Relaxed crystal structures

EuZnH4 (I41/a), relaxed in r2SCAN:
{"group": "I4_1/a", "origin": 2, "cell": {"a": 4.874, "c": 11.835}, "sites": [["Zn", "4a", 0, 0.25, 0.125], ["Eu", "4b", 0, 0.25, 0.625], ["H", "16f", 0.0965, -0.0173, 0.1997]]}

EuZnH4 (P21/m), relaxed in r2SCAN:
{"group": "P2_1/m", "cell": {"a": 4.379, "b": 5.073, "c": 6.423, "beta": 109.85}, "sites": [["Eu", "2e", 0.341, 0.25, 0.7313], ["Zn", "2e", 0.155, 0.25, 0.2056], ["H", "4f", 0.1801, 0.5011, 0.3762], ["H", "2e", 0.5011, 0.25, 0.1583], ["H", "2e", 0.8787, 0.25, 0.968]]}

Eu2ZnH4Cl2 (P3), relaxed in r2SCAN:
{"group": "P3", "cell": {"a": 4.806, "c": 7.867}, "sites": [["Zn", "1a", 0, 0, 0], ["H", "1a", 0, 0, 0.2052], ["H", "3d", 0.0286, 0.337, 0.9442], ["Eu", "1b", "1/3", "2/3", 0.2123], ["Eu", "1c", "2/3", "1/3", 0.7312], ["Cl", "1b", "1/3", "2/3", 0.6056], ["Cl", "1c", "2/3", "1/3", 0.3495]]}

Eu2ZnH4Cl2 (C2), relaxed in r2SCAN:
{"group": "C2", "cell": {"a": 17.988, "b": 4.036, "c": 4.003, "beta": 92.45}, "sites": [["Zn", "2a", 0, 0, 0], ["Eu", "4c", 0.1345, 0.668, 0.7167], ["Cl", "4c", 0.3063, 0.6772, 0.7618], ["H", "4c", 0.0588, 0.1685, 0.7521], ["H", "4c", 0.0582, 0.7257, 0.2006]]}

Eu2ZnH4Br2 (C2), relaxed in r2SCAN:
{"group": "C2", "cell": {"a": 18.701, "b": 4.148, "c": 4.111, "beta": 92.37}, "sites": [["Zn", "2a", 0, 0, 0], ["Eu", "4c", 0.1264, 0.6653, 0.7153], ["Br", "4c", 0.3088, 0.6746, 0.7624], ["H", "4c", 0.0558, 0.1656, 0.7563], ["H", "4c", 0.0545, 0.7296, 0.1997]]}

Eu2ZnH4I2 (C2), relaxed in r2SCAN:
{"group": "C2", "cell": {"a": 22.198, "b": 4.19, "c": 4.156, "beta": 92.14}, "sites": [["Zn", "2a", 0, 0, 0], ["Eu", "4c", 0.1031, 0.6534, 0.7097], ["I", "4c", 0.3246, 0.6602, 0.7679], ["H", "4c", 0.047, 0.1587, 0.7577], ["H", "4c", 0.0442, 0.7268, 0.2002]]}

Eu2ZnH4Br2 (C2/c), relaxed in r2SCAN:
{"group": "C2/c", "cell": {"a": 18.609, "b": 4.174, "c": 8.237, "beta": 91.98}, "sites": [["Zn", "4e", 0, 0.3199, 0.25], ["Eu", "8f", 0.1261, 0.0243, 0.6076], ["Br", "8f", 0.309, -0.0124, 0.6305], ["H", "8f", 0.0561, 0.4796, 0.1271], ["H", "8f", 0.0542, 0.0543, 0.3512]]}

Eu2ZnH4Br2 (C2), relaxed in r2SCAN:
{"group": "C2", "cell": {"a": 7.735, "b": 4.578, "c": 10.344, "beta": 91.72}, "sites": [["Eu", "4c", 0.1823, 0, 0.802], ["Zn", "2a", 0, 0.4213, 0], ["H", "4c", -0.0006, 0.5859, 0.1383], ["H", "4c", 0.1701, 0.2091, 0.0198], ["Br", "4c", 0.1632, 0.01, 0.3477]]}
